Relaxed structures from a DFT study of CO adsorbed on Si(100)-(2×1), with one NH2 and one H on each dimer, and every NH2 on the same side of the row

They can include metastable forms and reference structures, such as a clean host or a free molecule. Learned potentials proposed many of the starting structures, and made any amorphous part.

A slab (CH28N4OSi56), relaxed in r2SCAN+rVV10 with the first 32 atoms held:
90
Lattice="10.8715 0 0 0 10.8715 0 0 0 28" pbc="T T F"
H 0.806 0.806 5.006
H 6.239 0.804 5
H 1.912 1.912 5.006
H 7.35 1.914 5
H 3.524 3.524 5.006
H 8.957 3.522 5
H 4.63 4.63 5.006
H 10.068 4.632 5
H 0.804 6.239 5
H 6.242 6.242 5.006
H 7.348 7.348 5.006
H 1.914 7.35 5
H 3.522 8.957 5
H 8.959 8.959 5.006
H 4.632 10.068 5
H 10.066 10.066 5.006
Si 0 0 5.928
Si 5.436 0 5.928
Si 2.718 2.718 5.928
Si 8.154 2.718 5.928
Si 0 5.436 5.928
Si 5.436 5.436 5.928
Si 2.718 8.154 5.928
Si 8.154 8.154 5.928
Si 4.077 1.359 7.287
Si 9.513 1.359 7.287
Si 1.359 4.077 7.287
Si 6.795 4.077 7.287
Si 4.077 6.795 7.287
Si 9.513 6.795 7.287
Si 1.359 9.513 7.287
Si 6.795 9.513 7.287
Si 8.13 0.023 8.644
Si 5.458 2.693 8.642
Si 10.849 2.742 8.644
Si 8.177 5.416 8.644
Si 2.694 5.459 8.643
Si 0.02 8.132 8.644
Si 5.413 8.178 8.645
Si 2.743 10.85 8.643
Si 1.362 1.36 9.918
Si 4.075 4.074 9.915
Si 6.798 6.8 9.922
Si 9.509 9.511 9.922
Si 6.792 1.356 10.083
Si 9.512 4.079 10.081
Si 1.356 6.795 10.081
Si 4.079 9.515 10.083
Si 2.72 2.717 11.239
Si 5.442 5.428 11.226
Si 0.007 10.867 11.231
Si 8.152 8.158 11.251
Si 8.159 2.711 11.475
Si 0.004 5.432 11.483
Si 2.722 8.149 11.475
Si 5.443 10.864 11.49
Si 9.607 1.294 12.714
Si 4.005 1.429 12.727
Si 1.449 4.014 12.732
Si 6.725 4.144 12.718
Si 4.169 6.726 12.708
Si 9.442 6.865 12.73
Si 1.292 9.582 12.723
Si 6.886 9.453 12.756
Si 2.205 0.509 13.939
Si 4.928 3.228 13.937
Si 7.64 5.939 13.934
Si 10.368 8.661 13.941
Si 0.514 2.237 13.967
Si 3.243 4.96 13.964
Si 5.939 7.663 13.969
Si 8.691 10.402 13.982
H 2.583 0.129 15.338
H 5.308 2.854 15.338
H 8.021 5.543 15.327
H 10.76 8.281 15.337
N 8.442 0.061 15.619
N 0.183 2.723 15.608
N 2.949 5.478 15.606
N 5.553 8.107 15.61
H 10.578 3.608 15.721
H 2.383 6.311 15.707
H 7.867 0.883 15.75
H 5.186 9.038 15.756
H 4.991 7.437 16.124
H 10.595 2.026 16.183
H 2.592 4.767 16.235
H 8.192 10.223 16.297
C 8.105 8.054 17.401
O 7.955 7.058 17.905

A slab (CH28N4OSi56), relaxed in r2SCAN+rVV10 with the first 32 atoms held:
90
Lattice="10.8715 0 0 0 10.8715 0 0 0 28" pbc="T T F"
H 0.806 0.806 5.006
H 6.239 0.804 5
H 1.912 1.912 5.006
H 7.35 1.914 5
H 3.524 3.524 5.006
H 8.957 3.522 5
H 4.63 4.63 5.006
H 10.068 4.632 5
H 0.804 6.239 5
H 6.242 6.242 5.006
H 7.348 7.348 5.006
H 1.914 7.35 5
H 3.522 8.957 5
H 8.959 8.959 5.006
H 4.632 10.068 5
H 10.066 10.066 5.006
Si 0 0 5.928
Si 5.436 0 5.928
Si 2.718 2.718 5.928
Si 8.154 2.718 5.928
Si 0 5.436 5.928
Si 5.436 5.436 5.928
Si 2.718 8.154 5.928
Si 8.154 8.154 5.928
Si 4.077 1.359 7.287
Si 9.513 1.359 7.287
Si 1.359 4.077 7.287
Si 6.795 4.077 7.287
Si 4.077 6.795 7.287
Si 9.513 6.795 7.287
Si 1.359 9.513 7.287
Si 6.795 9.513 7.287
Si 8.131 0.024 8.645
Si 5.461 2.696 8.643
Si 10.848 2.74 8.644
Si 8.176 5.411 8.643
Si 2.696 5.46 8.644
Si 0.023 8.134 8.644
Si 5.412 8.177 8.643
Si 2.738 10.849 8.644
Si 1.356 1.358 9.922
Si 4.08 4.078 9.918
Si 6.793 6.793 9.916
Si 9.516 9.518 9.922
Si 6.797 1.361 10.084
Si 9.51 4.073 10.082
Si 1.359 6.798 10.081
Si 4.075 9.513 10.081
Si 2.726 2.713 11.23
Si 5.439 5.435 11.239
Si 8.159 8.147 11.227
Si 0 0.004 11.251
Si 8.161 2.71 11.491
Si 0.006 5.428 11.472
Si 2.724 8.15 11.483
Si 5.44 10.867 11.477
Si 4.009 1.429 12.724
Si 1.454 4.012 12.711
Si 6.723 4.146 12.727
Si 4.168 6.732 12.732
Si 9.443 6.859 12.715
Si 6.888 9.444 12.712
Si 1.29 9.582 12.73
Si 9.604 1.298 12.757
Si 2.212 0.509 13.943
Si 4.922 3.228 13.939
Si 7.647 5.944 13.936
Si 10.36 8.651 13.931
Si 0.536 2.252 13.981
Si 3.231 4.956 13.966
Si 5.963 7.676 13.965
Si 8.664 10.377 13.972
H 2.604 0.128 15.339
H 5.3 2.849 15.338
H 8.029 5.571 15.336
H 10.739 8.251 15.322
N 0.285 2.797 15.613
N 2.899 5.444 15.606
N 5.669 8.19 15.608
N 8.297 10.82 15.617
H 10.592 3.627 15.733
H 2.424 6.33 15.719
H 5.113 9.03 15.712
H 7.923 0.875 15.771
H 7.755 10.145 16.145
H 2.437 4.749 16.181
H 5.305 7.481 16.234
H 0.025 2.098 16.299
C 0.054 10.817 17.395
O 0.045 9.765 17.796

A slab (CH28N4OSi56), relaxed in r2SCAN+rVV10 with the first 32 atoms held:
90
Lattice="10.8715 0 0 0 10.8715 0 0 0 28" pbc="T T F"
H 0.806 0.806 5.006
H 6.239 0.804 5
H 1.912 1.912 5.006
H 7.35 1.914 5
H 3.524 3.524 5.006
H 8.957 3.522 5
H 4.63 4.63 5.006
H 10.068 4.632 5
H 0.804 6.239 5
H 6.242 6.242 5.006
H 7.348 7.348 5.006
H 1.914 7.35 5
H 3.522 8.957 5
H 8.959 8.959 5.006
H 4.632 10.068 5
H 10.066 10.066 5.006
Si 0 0 5.928
Si 5.436 0 5.928
Si 2.718 2.718 5.928
Si 8.154 2.718 5.928
Si 0 5.436 5.928
Si 5.436 5.436 5.928
Si 2.718 8.154 5.928
Si 8.154 8.154 5.928
Si 4.077 1.359 7.287
Si 9.513 1.359 7.287
Si 1.359 4.077 7.287
Si 6.795 4.077 7.287
Si 4.077 6.795 7.287
Si 9.513 6.795 7.287
Si 1.359 9.513 7.287
Si 6.795 9.513 7.287
Si 8.132 0.024 8.644
Si 5.458 2.696 8.643
Si 10.849 2.74 8.644
Si 8.176 5.414 8.643
Si 2.695 5.46 8.644
Si 0.023 8.132 8.644
Si 5.412 8.177 8.643
Si 2.74 10.85 8.644
Si 1.359 1.359 9.922
Si 4.078 4.079 9.919
Si 6.794 6.795 9.918
Si 9.515 9.514 9.921
Si 6.794 1.36 10.081
Si 9.512 4.077 10.081
Si 1.358 6.796 10.083
Si 4.074 9.512 10.082
Si 2.721 2.718 11.236
Si 5.44 5.433 11.238
Si 8.156 8.152 11.235
Si 0.006 10.867 11.243
Si 8.16 2.712 11.479
Si 0.006 5.43 11.48
Si 2.723 8.147 11.484
Si 5.44 10.865 11.477
Si 9.605 1.297 12.729
Si 4.01 1.429 12.718
Si 1.453 4.017 12.73
Si 6.726 4.144 12.724
Si 4.17 6.729 12.729
Si 9.44 6.862 12.72
Si 6.885 9.45 12.725
Si 1.291 9.578 12.735
Si 2.212 0.513 13.934
Si 4.927 3.222 13.934
Si 7.644 5.943 13.937
Si 10.352 8.66 13.934
Si 0.522 2.241 13.97
Si 3.243 4.956 13.975
Si 5.958 7.674 13.968
Si 8.671 10.394 13.967
H 2.606 0.154 15.334
H 5.308 2.84 15.332
H 8.027 5.566 15.336
H 10.707 8.274 15.337
N 8.363 0.012 15.612
N 0.218 2.736 15.613
N 2.945 5.447 15.614
N 5.647 8.173 15.612
H 7.868 0.887 15.731
H 10.587 3.607 15.73
H 5.129 9.037 15.716
H 2.57 6.373 15.768
H 10.68 2.037 16.221
H 2.479 4.78 16.217
H 5.231 7.471 16.212
H 7.941 10.184 16.21
C 2.125 8.573 16.956
O 1.724 9.306 17.71

A slab (CH28N4OSi56), relaxed in r2SCAN+rVV10 with the first 32 atoms held:
90
Lattice="10.8715 0 0 0 10.8715 0 0 0 28" pbc="T T F"
H 0.806 0.806 5.006
H 6.239 0.804 5
H 1.912 1.912 5.006
H 7.35 1.914 5
H 3.524 3.524 5.006
H 8.957 3.522 5
H 4.63 4.63 5.006
H 10.068 4.632 5
H 0.804 6.239 5
H 6.242 6.242 5.006
H 7.348 7.348 5.006
H 1.914 7.35 5
H 3.522 8.957 5
H 8.959 8.959 5.006
H 4.632 10.068 5
H 10.066 10.066 5.006
Si 0 0 5.928
Si 5.436 0 5.928
Si 2.718 2.718 5.928
Si 8.154 2.718 5.928
Si 0 5.436 5.928
Si 5.436 5.436 5.928
Si 2.718 8.154 5.928
Si 8.154 8.154 5.928
Si 4.077 1.359 7.287
Si 9.513 1.359 7.287
Si 1.359 4.077 7.287
Si 6.795 4.077 7.287
Si 4.077 6.795 7.287
Si 9.513 6.795 7.287
Si 1.359 9.513 7.287
Si 6.795 9.513 7.287
Si 8.13 0.024 8.644
Si 5.456 2.696 8.643
Si 10.849 2.742 8.644
Si 8.178 5.414 8.643
Si 2.695 5.459 8.644
Si 0.022 8.13 8.643
Si 5.413 8.178 8.644
Si 2.741 10.851 8.644
Si 1.361 1.363 9.921
Si 4.075 4.077 9.921
Si 6.797 6.796 9.918
Si 9.512 9.511 9.917
Si 6.792 1.36 10.081
Si 9.514 4.079 10.083
Si 1.357 6.794 10.083
Si 4.076 9.514 10.082
Si 2.718 2.72 11.246
Si 5.441 5.433 11.233
Si 8.156 8.153 11.239
Si 0.005 10.866 11.231
Si 8.158 2.713 11.477
Si 0.006 5.43 11.487
Si 2.723 8.148 11.478
Si 5.44 10.867 11.482
Si 9.604 1.292 12.715
Si 4.006 1.429 12.728
Si 1.45 4.016 12.746
Si 6.727 4.147 12.723
Si 4.17 6.731 12.719
Si 9.441 6.865 12.726
Si 6.885 9.45 12.731
Si 1.29 9.581 12.722
Si 2.205 0.507 13.937
Si 4.932 3.225 13.94
Si 7.642 5.945 13.938
Si 10.363 8.662 13.938
Si 0.508 2.232 13.969
Si 3.251 4.96 13.976
Si 5.952 7.674 13.968
Si 8.678 10.394 13.967
H 2.589 0.119 15.332
H 5.32 2.847 15.337
H 8.021 5.565 15.338
H 10.743 8.286 15.337
N 8.382 0.03 15.61
N 0.15 2.7 15.611
N 2.984 5.481 15.617
N 5.628 8.164 15.609
H 7.845 0.88 15.722
H 10.571 3.597 15.734
H 2.415 6.308 15.74
H 5.151 9.049 15.723
H 10.541 2.005 16.17
H 5.179 7.47 16.194
H 8.012 10.195 16.234
H 2.694 4.773 16.279
O 3.041 2.642 17.55
C 2.245 1.881 17.793

A slab (CH28N4OSi56), relaxed in r2SCAN+rVV10 with the first 32 atoms held:
90
Lattice="10.8715 0 0 0 10.8715 0 0 0 28" pbc="T T F"
H 0.806 0.806 5.006
H 6.239 0.804 5
H 1.912 1.912 5.006
H 7.35 1.914 5
H 3.524 3.524 5.006
H 8.957 3.522 5
H 4.63 4.63 5.006
H 10.068 4.632 5
H 0.804 6.239 5
H 6.242 6.242 5.006
H 7.348 7.348 5.006
H 1.914 7.35 5
H 3.522 8.957 5
H 8.959 8.959 5.006
H 4.632 10.068 5
H 10.066 10.066 5.006
Si 0 0 5.928
Si 5.436 0 5.928
Si 2.718 2.718 5.928
Si 8.154 2.718 5.928
Si 0 5.436 5.928
Si 5.436 5.436 5.928
Si 2.718 8.154 5.928
Si 8.154 8.154 5.928
Si 4.077 1.359 7.287
Si 9.513 1.359 7.287
Si 1.359 4.077 7.287
Si 6.795 4.077 7.287
Si 4.077 6.795 7.287
Si 9.513 6.795 7.287
Si 1.359 9.513 7.287
Si 6.795 9.513 7.287
Si 8.131 0.024 8.645
Si 5.46 2.693 8.642
Si 10.85 2.741 8.643
Si 8.173 5.417 8.645
Si 2.695 5.46 8.645
Si 0.023 8.133 8.641
Si 5.413 8.176 8.645
Si 2.742 10.847 8.643
Si 1.359 1.357 9.917
Si 4.079 4.074 9.915
Si 6.794 6.799 9.928
Si 9.517 9.514 9.918
Si 6.792 1.357 10.084
Si 9.512 4.08 10.079
Si 1.359 6.801 10.082
Si 4.076 9.51 10.083
Si 2.728 2.707 11.231
Si 5.435 5.428 11.239
Si 8.162 8.159 11.24
Si 0.007 10.868 11.238
Si 8.162 2.713 11.475
Si 0 5.441 11.476
Si 2.716 8.156 11.489
Si 5.439 10.859 11.484
Si 9.599 1.289 12.721
Si 4.008 1.421 12.726
Si 1.438 4.003 12.703
Si 6.731 4.144 12.72
Si 4.139 6.706 12.729
Si 9.45 6.879 12.732
Si 6.896 9.456 12.733
Si 1.282 9.587 12.74
Si 2.206 0.517 13.949
Si 4.936 3.219 13.923
Si 7.653 5.944 13.935
Si 5.948 7.646 13.906
Si 0.511 2.24 13.961
Si 3.208 4.914 13.962
Si 10.357 8.672 13.961
Si 8.671 10.407 13.997
H 5.306 2.852 15.328
H 8.006 5.578 15.342
H 2.579 0.149 15.351
H 10.746 8.285 15.352
N 8.362 0.078 15.611
N 0.197 2.785 15.593
N 2.661 5.332 15.569
H 7.982 1.011 15.704
H 10.413 3.555 15.673
H 3.598 7.617 15.686
C 5.589 8.207 15.728
H 1.931 4.718 15.917
H 10.79 2.064 16.249
N 4.341 8.039 16.222
H 7.82 10.303 16.178
H 3.38 5.407 16.278
O 6.49 8.713 16.393
H 4.137 8.373 17.153
